Relaxed structures from a DFT study of an ordered monolayer of the carboxylic acid C12H24O2 (R-COOH → RCOO* + ½ H2, R = undecyl) on bare Cu(100)

They can include metastable forms, forms that only their symmetry keeps from distorting, and reference structures, such as a clean host or a free molecule. Many lattices were held, and may come from another functional. Learned potentials proposed many of the starting structures, and made any amorphous part.

A slab (24 C, 24 Cu, 46 H and 4 O atoms), relaxed in rev-vdW-DF2 with the first 12 atoms held:
98
Lattice="2.5175 7.5525 0 -5.035 0 0 0 0 42" pbc="T T F"
Cu -3.776 1.259 1
Cu -1.259 1.259 1
Cu -1.259 3.776 1
Cu 1.259 3.776 1
Cu -1.259 6.294 1
Cu 1.259 6.294 1
Cu -2.518 0 2.78
Cu 0 0 2.78
Cu -2.518 2.518 2.78
Cu 0 2.518 2.78
Cu -2.517 5.035 2.78
Cu 0 5.035 2.78
Cu -3.759 1.252 4.636
Cu -1.274 1.259 4.637
Cu -3.757 3.778 4.635
Cu -1.274 3.786 4.645
Cu -1.241 6.285 4.649
Cu 1.233 6.294 4.639
Cu -0.014 0.026 6.388
Cu 0.016 2.487 6.383
Cu -2.513 5.091 6.45
Cu -2.495 2.541 6.49
Cu -0.019 4.969 6.469
Cu -0.016 7.527 6.514
O -2.742 5.503 8.35
O -2.575 2.414 8.449
O 0.213 4.601 8.383
O -2.539 0.145 8.484
C 1.259 5.061 8.955
C -2.584 1.288 9.051
C 1.241 5.124 10.465
C -2.62 1.332 10.562
H -0.711 2.346 10.697
H 0.598 5.989 10.716
H -1.894 6.117 10.672
H 0.698 4.237 10.835
H -3.098 0.414 10.94
H -0.61 0.589 10.922
H -3.236 2.194 10.863
H -1.812 4.377 10.89
C -2.427 5.264 11.128
C -1.215 1.481 11.168
C -2.547 5.452 12.641
C -1.296 1.675 12.684
H 1.878 6.352 12.849
H -1.902 2.576 12.897
H 0.623 2.644 12.939
H -0.629 6.415 12.919
H -1.855 0.829 13.131
H -3.115 4.606 13.079
H -4.375 0.897 13.203
H -0.601 4.671 13.185
C 0.054 1.805 13.386
C -1.207 5.58 13.363
C -0.085 2.035 14.891
C -1.353 5.813 14.867
H -1.963 6.72 15.04
H -0.695 2.943 15.066
H 0.56 6.783 15.146
H -3.206 3.004 15.165
H -0.66 1.2 15.338
H -1.929 4.978 15.314
H 0.59 5.043 15.437
H -3.178 1.264 15.457
C -3.785 2.176 15.619
C -0.02 5.954 15.599
C -3.936 2.428 17.12
C -0.172 6.204 17.099
H 0.489 3.338 17.28
H -0.781 7.114 17.26
H -2.026 3.404 17.381
H 1.739 7.176 17.365
H 0.522 1.6 17.576
H -0.75 5.376 17.553
H -1.992 1.667 17.681
H 1.77 5.439 17.663
C -2.6 2.576 17.844
C 1.163 6.35 17.826
C -2.73 2.835 19.346
C 1.031 6.607 19.328
H -4.61 0.036 19.548
H -3.339 3.743 19.516
H 0.421 7.515 19.498
H -0.819 3.815 19.56
H -3.292 2.006 19.82
H 0.469 5.777 19.8
H -0.774 2.082 19.865
H -2.048 5.855 19.852
C -1.378 2.99 20.041
C -2.653 6.763 20.026
C -1.492 3.253 21.541
C 2.262 7.025 21.526
H -0.809 0.405 21.724
H -2.043 4.186 21.74
H -2.035 2.437 22.046
H -0.501 3.34 22.014
H 1.719 6.207 22.029
H -1.783 7.114 22.003

A slab (24 C, 24 Cu, 46 H and 4 O atoms), relaxed in rev-vdW-DF2 with the first 12 atoms held:
98
Lattice="5.035 0 0 0 7.5525 0 0 0 42" pbc="T T F"
Cu 1.259 1.259 1
Cu 3.776 1.259 1
Cu 1.259 3.776 1
Cu 3.776 3.776 1
Cu 1.259 6.294 1
Cu 3.776 6.294 1
Cu 0 0 2.78
Cu 2.518 0 2.78
Cu 0 2.518 2.78
Cu 2.518 2.518 2.78
Cu 0 5.035 2.78
Cu 2.518 5.035 2.78
Cu 1.256 1.257 4.627
Cu 3.798 1.258 4.614
Cu 1.28 3.776 4.615
Cu 3.775 3.777 4.628
Cu 1.235 6.305 4.652
Cu 3.752 6.282 4.652
Cu 2.473 0.003 6.428
Cu 0.076 2.534 6.413
Cu 2.593 2.501 6.412
Cu 4.994 5.032 6.428
Cu 2.491 5.042 6.467
Cu 5.005 7.545 6.469
O 2.653 1.054 8.19
O 0.139 3.987 8.193
O 4.708 0.129 8.436
O 2.195 4.911 8.434
C 3.684 0.718 8.894
C 1.169 4.328 8.896
C 3.662 1.103 10.357
H 3.82 2.199 10.375
H 1.305 2.863 10.394
C 1.143 3.959 10.363
H 0.645 0.454 10.714
H 2.641 0.937 10.74
H 0.12 4.125 10.741
H 3.157 4.623 10.716
C 4.702 0.399 11.223
C 2.179 4.675 11.225
H 1.928 5.751 11.284
H 4.458 6.874 11.289
H 0.007 2.081 12.538
H 2.525 3.002 12.549
C 4.797 1.005 12.624
C 2.277 4.078 12.629
H 1.777 0.324 13.001
H 4.29 4.769 13.001
H 3.808 0.96 13.119
H 1.287 4.121 13.124
C 0.798 0.325 13.518
C 3.311 4.766 13.519
H 3.036 5.83 13.653
H 0.527 6.813 13.655
H 1.226 2.059 14.738
H 3.741 3.036 14.744
C 0.948 0.997 14.883
C 3.464 4.098 14.886
H 2.956 0.3 15.267
H 0.438 4.798 15.264
H 5.001 1.009 15.395
H 2.483 4.088 15.401
C 1.978 0.322 15.787
C 4.496 4.776 15.786
H 4.212 5.835 15.939
H 1.694 6.816 15.942
H 2.438 2.063 16.993
H 4.957 3.039 16.996
C 2.149 1.005 17.145
C 4.667 4.097 17.146
H 4.158 0.307 17.51
H 1.642 4.799 17.507
H 1.173 1.03 17.668
H 3.692 4.073 17.67
C 3.182 0.313 18.033
C 0.666 4.791 18.032
H 0.383 5.853 18.157
H 2.901 6.803 18.157
H 3.637 2.016 19.296
H 1.126 3.087 19.291
C 3.357 0.951 19.412
C 0.844 4.151 19.409
H 0.341 0.267 19.727
H 2.862 4.837 19.725
H 2.389 0.947 19.95
H 4.911 4.151 19.947
C 4.409 0.238 20.263
C 1.895 4.864 20.261
H 1.628 5.933 20.348
H 4.143 6.72 20.347
H 4.858 1.899 21.608
H 2.349 3.2 21.602
C 4.575 0.835 21.659
C 2.064 4.264 21.656
H 0.32 0.308 22.234
H 3.635 0.767 22.233
H 1.124 4.329 22.23
H 2.842 4.791 22.232

A slab (24 C, 24 Cu, 46 H and 4 O atoms), relaxed in rev-vdW-DF2 with the first 12 atoms held:
98
Lattice="2.5175 7.5525 0 -5.035 0 0 0 0 42" pbc="T T F"
Cu -3.776 1.259 1
Cu -1.259 1.259 1
Cu -1.259 3.776 1
Cu 1.259 3.776 1
Cu -1.259 6.294 1
Cu 1.259 6.294 1
Cu -2.518 0 2.78
Cu 0 0 2.78
Cu -2.518 2.518 2.78
Cu 0 2.518 2.78
Cu -2.517 5.035 2.78
Cu 0 5.035 2.78
Cu -3.794 1.278 4.613
Cu -1.273 1.274 4.612
Cu -1.227 6.273 4.644
Cu 1.261 6.281 4.629
Cu -1.246 3.781 4.665
Cu 1.241 3.771 4.669
Cu -2.512 7.532 6.328
Cu -2.575 2.552 6.418
Cu -0.006 7.545 6.43
Cu -0.054 2.51 6.523
Cu -2.454 5.058 6.467
Cu 0.053 5.068 6.534
O -2.503 1.339 8.042
O -2.549 4.585 8.377
O -0.371 1.967 8.47
O 0.309 5.198 8.506
C -1.462 1.433 8.816
C 1.404 4.791 9.021
H 0.354 7.43 10.059
C -1.646 0.845 10.195
C 1.406 4.476 10.502
H -2.21 7.535 10.518
H 0.904 3.492 10.581
H -1.596 3.751 10.59
H -2.375 1.495 10.716
C -0.373 0.697 11.018
H 0.165 1.661 11.031
H 0.733 5.188 11.01
H -1.776 5.417 11.108
C -2.255 4.422 11.167
C -0.657 0.255 12.453
H 1.336 6.832 12.451
C -2.349 3.97 12.625
H -2.83 2.972 12.665
H -0.332 3.204 12.832
H -1.207 6.993 12.836
H -1.359 0.97 12.923
H -3.03 4.645 13.179
C -4.429 0.155 13.305
H -3.91 1.134 13.297
H -0.513 4.893 13.313
C -1.009 3.904 13.359
C -1.147 3.477 14.821
H -2.689 6.314 14.77
C -2.171 7.293 14.752
H -1.642 2.486 14.865
H 0.858 2.7 15.073
H -0.195 6.491 15.107
H -0.352 0.459 15.222
H -1.832 4.174 15.342
H 0.681 4.397 15.526
H -2.894 0.636 15.555
C 0.178 3.411 15.58
C -0.892 7.207 15.583
C 0.019 3.008 17.047
C -1.12 6.805 17.039
H -0.481 2.02 17.101
H -1.635 5.824 17.073
H -3.012 2.234 17.31
H 0.866 6.014 17.359
H -1.812 7.524 17.518
H -0.665 3.717 17.55
H -1.832 0.158 17.807
C -3.694 2.946 17.812
H -3.192 3.932 17.754
C 0.175 6.728 17.846
H -4.348 1.56 19.342
C -3.849 2.547 19.281
H -0.529 5.337 19.347
C -0.026 6.324 19.306
H -1.843 1.785 19.518
H -3.064 5.559 19.596
H 0.506 3.258 19.788
H -0.72 7.034 19.795
C -2.521 2.486 20.036
H -2.028 3.475 19.985
C 1.278 6.257 20.1
H 1.773 7.246 20.071
C -2.675 2.068 21.498
H -3.164 1.083 21.578
H 0.58 4.846 21.61
C 1.079 5.828 21.553
H -1.698 1.998 22.005
H -3.292 2.789 22.058
H -2.997 5.748 22.089
H 0.449 6.549 22.099

A slab (24 C, 28 Cu, 46 H and 4 O atoms), relaxed in rev-vdW-DF2 with the first 14 atoms held:
102
Lattice="-7.5525 2.5175 0 -2.5175 -5.035 0 0 0 42" pbc="T T F"
Cu -3.776 -3.776 1
Cu -8.811 -1.259 1
Cu -6.294 -1.259 1
Cu -3.776 -1.259 1
Cu -1.259 -1.259 1
Cu -6.294 1.259 1
Cu -3.776 1.259 1
Cu -7.553 -2.517 2.78
Cu -5.035 -2.518 2.78
Cu -2.518 -2.518 2.78
Cu -7.553 0 2.78
Cu -5.035 0 2.78
Cu -2.518 0 2.78
Cu 0 0 2.78
Cu -3.784 -3.767 4.627
Cu -6.288 -1.252 4.629
Cu -8.805 -1.247 4.617
Cu -3.79 1.248 4.646
Cu -3.754 -1.251 4.66
Cu -1.282 -1.274 4.652
Cu -6.288 1.233 4.653
Cu -7.554 2.49 6.328
Cu -7.552 -2.535 6.447
Cu -5.052 -2.509 6.367
Cu -2.552 -2.516 6.51
Cu -7.558 0.031 6.48
Cu -5.027 0.004 6.485
Cu -2.469 0.043 6.518
O -7.733 -1.238 8.106
O -2.315 -3.091 8.437
O -4.871 -0.202 8.427
O -2.613 0.007 8.491
C -8.856 -1.264 8.763
C -3.748 -0.21 9.034
H -6.712 1.826 9.436
C -8.951 -2.243 9.911
H -7.942 -2.395 10.329
H -3.375 -4.135 10.5
H -5.211 -2.099 10.507
C -3.766 -0.497 10.521
H -2.892 -1.133 10.744
H -5.915 -0.498 10.736
C -2.421 -4.4 10.988
C -5.06 -1.132 11.025
H -3.583 0.466 11.038
H -8.111 1.145 11.439
H -2.076 -3.498 11.531
C -7.674 2.009 11.981
H -6.699 1.66 12.375
C -5.049 -1.341 12.538
H -6.537 -2.914 12.597
H -4.202 -1.995 12.821
H -7.199 -1.283 12.797
H -1.973 0.302 12.762
H -4.863 -0.368 13.037
C -6.348 -1.934 13.082
C -1.027 -0.123 13.151
H -1.83 -2.099 13.512
H -3.062 -4.344 13.729
C -1.349 -1.285 14.091
H -7.959 0.807 14.49
C -6.334 -2.118 14.599
H -5.299 1.342 14.679
H -5.48 -2.765 14.881
H -8.48 -2.064 14.879
H -3.193 -0.445 14.852
H -6.145 -1.137 15.08
C -7.626 -2.712 15.159
C -2.26 -0.888 15.253
H -3.105 -2.851 15.593
H -1.771 -0.086 15.842
C -2.612 -2.051 16.181
H -1.679 -2.496 16.581
C -7.602 -2.891 16.677
H -6.574 0.579 16.745
H -4.462 -1.221 16.944
H -6.75 -3.542 16.956
H -7.229 2.208 16.959
H -7.408 -1.911 17.157
C -6.379 1.554 17.236
C -3.521 -1.649 17.344
H -4.346 -3.614 17.715
H -3.036 -0.835 17.919
C -3.851 -2.805 18.288
H -2.91 -3.241 18.68
H -7.842 -0.222 18.751
C -6.365 1.353 18.752
H -0.956 -1.126 19.025
H -5.508 0.71 19.029
H -5.687 -1.97 19.067
H -8.709 -2.708 19.254
C -7.658 0.732 19.282
C -4.747 -2.402 19.461
H -3.073 0.66 19.85
H -4.253 -1.594 20.034
C -5.069 -3.57 20.394
H -4.148 -4.001 20.821
C -7.639 0.479 20.789
H -6.825 -0.214 21.063
H -8.588 0.039 21.139
H -5.716 -3.259 21.23
H -7.478 1.417 21.347

A slab (24 C, 28 Cu, 46 H and 4 O atoms), relaxed in rev-vdW-DF2 with the first 14 atoms held:
102
Lattice="-7.5525 2.5175 0 -2.5175 -5.035 0 0 0 42" pbc="T T F"
Cu -3.776 -3.776 1
Cu -8.811 -1.259 1
Cu -6.294 -1.259 1
Cu -3.776 -1.259 1
Cu -1.259 -1.259 1
Cu -6.294 1.259 1
Cu -3.776 1.259 1
Cu -7.553 -2.517 2.78
Cu -5.035 -2.518 2.78
Cu -2.518 -2.518 2.78
Cu -7.553 0 2.78
Cu -5.035 0 2.78
Cu -2.518 0 2.78
Cu 0 0 2.78
Cu -3.784 -3.766 4.625
Cu -6.287 -1.25 4.628
Cu -8.805 -1.245 4.616
Cu -3.788 1.249 4.644
Cu -1.282 -1.27 4.652
Cu -3.753 -1.248 4.661
Cu -6.287 1.235 4.652
Cu -7.553 2.494 6.327
Cu -7.553 -2.53 6.446
Cu -5.051 -2.506 6.365
Cu -2.553 -2.512 6.507
Cu -7.556 0.037 6.474
Cu -5.023 0.007 6.485
Cu -2.467 0.045 6.522
O -7.726 -1.216 8.102
O -2.307 -3.067 8.433
O -4.876 -0.138 8.436
O -2.615 0.038 8.495
C -8.841 -1.222 8.772
C -3.753 -0.144 9.044
H -6.642 1.885 9.522
C -8.916 -2.156 9.957
H -7.905 -2.259 10.387
H -3.355 -4.065 10.502
C -3.777 -0.379 10.542
H -5.194 -2.007 10.565
H -5.928 -0.412 10.745
H -2.892 -0.987 10.796
C -2.404 -4.298 11.01
H -3.621 0.606 11.024
C -5.063 -1.024 11.057
H -2.083 -3.375 11.532
H -8.076 1.253 11.507
C -7.655 2.136 12.031
H -6.681 1.808 12.447
H -6.524 -2.788 12.643
C -5.061 -1.193 12.574
H -7.212 -1.165 12.821
H -1.964 0.447 12.765
H -4.202 -1.824 12.88
C -6.353 -1.8 13.118
H -4.898 -0.206 13.052
C -1.028 0.025 13.179
H -1.849 -1.941 13.545
H -3.072 -4.191 13.754
C -1.372 -1.125 14.125
H -7.991 0.964 14.542
C -6.347 -1.967 14.637
H -5.306 1.488 14.718
H -5.492 -2.607 14.932
H -8.494 -1.919 14.9
H -3.221 -0.265 14.853
H -6.167 -0.981 15.109
C -7.64 -2.562 15.192
C -2.297 -0.713 15.27
H -3.166 -2.665 15.608
H -1.811 0.087 15.861
C -2.67 -1.869 16.198
H -1.745 -2.323 16.605
C -7.63 -2.73 16.711
H -6.606 0.744 16.77
H -4.516 -1.021 16.949
H -6.782 -3.38 17.003
H -7.259 2.376 16.967
H -7.44 -1.747 17.186
C -6.415 1.721 17.258
C -3.581 -1.456 17.354
H -4.423 -3.413 17.722
H -3.092 -0.646 17.93
C -3.922 -2.609 18.297
H -2.985 -3.051 18.688
H -7.916 -0.03 18.766
C -6.421 1.529 18.774
H -1.014 -0.924 19.018
H -5.755 -1.768 19.076
H -5.575 0.877 19.066
H -8.76 -2.533 19.273
C -7.729 0.926 19.291
C -4.816 -2.201 19.469
H -3.135 0.859 19.862
H -4.321 -1.393 20.04
C -5.137 -3.366 20.404
H -4.215 -3.792 20.837
C -7.732 0.687 20.8
H -1.138 -2.252 21.142
H -6.933 -0.015 21.091
H -5.787 -3.055 21.237
H -7.565 1.627 21.35

A slab (24 C, 28 Cu, 46 H and 4 O atoms), relaxed in rev-vdW-DF2 with the first 14 atoms held:
102
Lattice="-7.5525 2.5175 0 -2.5175 -5.035 0 0 0 42" pbc="T T F"
Cu -3.776 -3.776 1
Cu -8.811 -1.259 1
Cu -6.294 -1.259 1
Cu -3.776 -1.259 1
Cu -1.259 -1.259 1
Cu -6.294 1.259 1
Cu -3.776 1.259 1
Cu -7.553 -2.517 2.78
Cu -5.035 -2.518 2.78
Cu -2.518 -2.518 2.78
Cu -7.553 0 2.78
Cu -5.035 0 2.78
Cu -2.518 0 2.78
Cu 0 0 2.78
Cu -6.273 -3.758 4.643
Cu -6.313 -1.269 4.638
Cu -3.761 -1.261 4.602
Cu -8.822 -1.238 4.648
Cu -6.315 1.255 4.621
Cu -3.769 -3.803 4.653
Cu -1.248 -1.262 4.684
Cu -5.034 -0.001 6.322
Cu -5.051 -2.477 6.448
Cu -2.532 -2.51 6.44
Cu -7.523 -2.57 6.453
Cu -7.519 -0.022 6.524
Cu -2.492 0.04 6.497
Cu -7.524 2.506 6.467
O -8.619 -2.423 8.192
O -3.6 -2.331 8.194
O -2.906 -0.186 8.435
O -7.877 -0.3 8.475
C -3.531 -1.215 8.841
C -8.439 -1.358 8.901
H -5.891 -2.51 9.986
H -4.933 -0.22 10.062
C -4.258 -1.093 10.161
H -0.577 -0.119 10.176
C -8.899 -1.365 10.342
H -1.889 -2.934 10.506
H -4.391 -3.22 10.554
C -5.023 -2.32 10.645
H -6.658 1.538 10.618
C -9.734 -2.559 10.796
H -3.502 -0.783 10.908
H -7.984 -1.279 10.959
C -5.47 -2.134 12.096
H -4.643 1.543 12.078
H -6.082 -1.213 12.184
C -2.541 -4.939 12.278
H -1.743 -1.224 12.272
H -3.119 -4.006 12.43
H -3.118 0.8 12.571
C -6.244 -3.316 12.674
H -4.575 -1.948 12.725
H -7.783 0.504 12.726
H -9.164 -2.291 12.869
C -0.812 -1.079 12.855
C -6.614 -3.122 14.144
H -5.797 0.573 14.164
H -7.212 -2.194 14.256
H -2.873 -2.225 14.345
C -1.161 -0.896 14.333
H -1.745 0.037 14.458
H -4.272 -0.19 14.621
H -5.69 -2.95 14.732
C -4.866 0.737 14.742
H -8.907 -0.483 14.806
C -1.942 -2.068 14.928
H -7.782 1.773 14.913
H -6.92 -0.397 16.246
C -5.21 0.928 16.219
H -5.798 1.86 16.342
H -3.998 -3.217 16.415
C -2.294 -1.879 16.403
H -2.886 -0.951 16.525
H -5.4 -1.177 16.688
C -5.985 -0.245 16.819
H -4.276 1.087 16.795
H -2.473 -3.986 16.861
C -3.066 -3.058 16.995
H -1.365 -1.72 16.985
H -8.044 -1.37 18.297
C -6.323 -0.064 18.299
H -6.898 0.874 18.433
C -3.413 -2.893 18.474
H -2.558 0.758 18.479
H -4.033 -1.986 18.611
H -6.539 -2.167 18.753
C -7.117 -1.233 18.884
H -1.009 0.027 18.897
H -5.387 0.073 18.878
C -4.146 -4.105 19.054
H -2.486 -2.715 19.053
C -7.464 -1.044 20.36
C -4.475 -3.962 20.539
H -8.064 -0.13 20.513
H -5.117 -3.084 20.721
H -8.041 -1.895 20.755
H -2.487 0.187 20.923
H -6.552 -0.943 20.972
H -3.558 -3.832 21.136

A slab (12 C, 16 Cu, 23 H and 2 O atoms), relaxed in rev-vdW-DF2 with the first 8 atoms held:
53
Lattice="5.035 0 0 0 5.035 0 0 0 42" pbc="T T F"
Cu 1.259 1.259 1
Cu 3.776 1.259 1
Cu 1.259 3.776 1
Cu 3.776 3.776 1
Cu 0 0 2.78
Cu 2.518 0 2.78
Cu 0 2.518 2.78
Cu 2.518 2.518 2.78
Cu 1.25 1.247 4.645
Cu 1.261 3.789 4.626
Cu 3.774 3.793 4.629
Cu 3.788 1.236 4.658
Cu 2.535 2.512 6.334
Cu 2.509 0.041 6.542
Cu 5.021 0.028 6.469
Cu 5.033 2.49 6.451
O 0.145 3.825 8.087
O 2.244 4.548 8.503
C 1.25 3.805 8.77
H 4.608 1.64 9.475
H 2.053 2.006 9.514
C 1.361 2.792 9.884
C 0.041 2.167 10.328
H 4.371 2.969 10.614
H 1.889 3.272 10.727
H 3.424 0.103 11.173
H 0.9 0.372 11.181
C 0.227 1.194 11.492
C 3.945 0.616 12.006
H 3.28 1.445 12.316
H 0.748 1.707 12.325
H 2.249 3.641 12.943
H 4.767 3.839 12.867
C 4.129 4.688 13.18
C 2.814 4.154 13.747
H 4.689 0.165 13.988
H 2.178 5.003 14.062
H 3.646 2.349 14.608
H 1.138 2.127 14.659
C 3 3.192 14.921
C 1.683 2.648 15.471
H 3.552 3.707 15.733
H 1.034 3.493 15.771
H 5.027 0.642 16.371
H 2.503 0.847 16.354
C 1.856 1.694 16.653
C 0.531 1.155 17.19
H 4.922 2.002 17.49
H 2.398 2.213 17.469
H 1.337 4.373 18.093
C 0.704 0.198 18.369
H 4.771 4.84 18.72
H 1.188 0.705 19.221

A slab (12 C, 16 Cu, 23 H and 2 O atoms), relaxed in rev-vdW-DF2 with the first 8 atoms held:
53
Lattice="2.5175 5.035 0 -5.035 0 0 0 0 42" pbc="T T F"
Cu -3.776 1.259 1
Cu -1.259 1.259 1
Cu -1.259 3.776 1
Cu 1.259 3.776 1
Cu -2.518 0 2.78
Cu 0 0 2.78
Cu -2.518 2.518 2.78
Cu 0 2.518 2.78
Cu -1.24 1.244 4.647
Cu -1.259 3.796 4.637
Cu 1.254 3.789 4.624
Cu -3.792 1.238 4.666
Cu -2.499 2.504 6.336
Cu -0.008 0.024 6.534
Cu -2.534 0.058 6.483
Cu -0.004 2.503 6.451
O 0.135 3.833 8.082
O -2.767 4.46 8.482
C 1.249 3.758 8.753
H -1.799 1.929 9.498
H 0.692 1.873 9.539
C 1.273 2.75 9.878
C -2.377 2.323 10.356
H -1.819 3.205 10.72
H 0.689 3.184 10.713
H -3.015 0.378 11.046
H -0.505 0.403 11.245
C -2.485 1.262 11.453
C -1.146 0.824 12.044
H -3.128 1.647 12.27
H -0.607 1.713 12.429
H 0.667 3.953 12.801
H -1.846 3.965 12.995
C 1.217 4.84 13.175
C -2.494 4.386 13.788
H -1.942 0.236 13.969
H -4.47 0.235 14.182
H -3.187 2.465 14.503
H -0.672 2.531 14.748
C -2.664 3.356 14.906
C -1.342 2.922 15.538
H 1.705 3.768 15.687
H -0.829 3.811 15.955
H -2.019 0.983 16.232
H 0.488 1.033 16.423
C -1.492 1.869 16.638
C -0.154 1.429 17.232
H -2.139 2.263 17.445
H 0.374 2.315 17.629
H 1.704 4.517 17.962
C -0.297 0.382 18.335
H -4.351 0.065 18.724
H -0.885 0.774 19.181

A slab (12 C, 16 Cu, 23 H and 2 O atoms), relaxed in rev-vdW-DF2 with the first 8 atoms held:
53
Lattice="5.035 0 0 0 5.035 0 0 0 42" pbc="T T F"
Cu 1.259 1.259 1
Cu 3.776 1.259 1
Cu 1.259 3.776 1
Cu 3.776 3.776 1
Cu 0 0 2.78
Cu 2.518 0 2.78
Cu 0 2.518 2.78
Cu 2.518 2.518 2.78
Cu 1.249 1.248 4.645
Cu 1.261 3.789 4.626
Cu 3.773 3.793 4.628
Cu 3.788 1.237 4.659
Cu 2.537 2.513 6.334
Cu 2.511 0.043 6.543
Cu 5.022 0.025 6.464
Cu 0.001 2.489 6.454
O 0.15 3.831 8.09
O 2.245 4.565 8.505
C 1.254 3.819 8.774
H 4.625 1.649 9.482
H 2.063 2.028 9.529
C 1.367 2.812 9.894
C 0.049 2.182 10.336
H 4.373 2.981 10.614
H 1.891 3.299 10.736
H 3.434 0.121 11.177
H 0.911 0.395 11.202
C 0.233 1.215 11.504
C 3.951 0.633 12.013
H 3.283 1.461 12.323
H 0.747 1.734 12.339
H 2.253 3.658 12.944
H 4.77 3.854 12.871
C 4.132 4.703 13.185
C 2.817 4.169 13.749
H 4.693 0.178 13.994
H 2.181 5.018 14.064
H 1.134 2.146 14.647
H 3.643 2.361 14.61
C 2.998 3.205 14.922
C 1.676 2.664 15.463
H 3.547 3.717 15.737
H 1.028 3.511 15.759
H 5.002 0.668 16.345
H 2.479 0.858 16.351
C 1.834 1.709 16.646
C 0.501 1.177 17.17
H 4.895 2.029 17.462
H 2.372 2.223 17.467
H 1.28 4.388 18.081
C 0.654 0.22 18.351
H 4.714 4.872 18.692
H 1.135 0.722 19.207
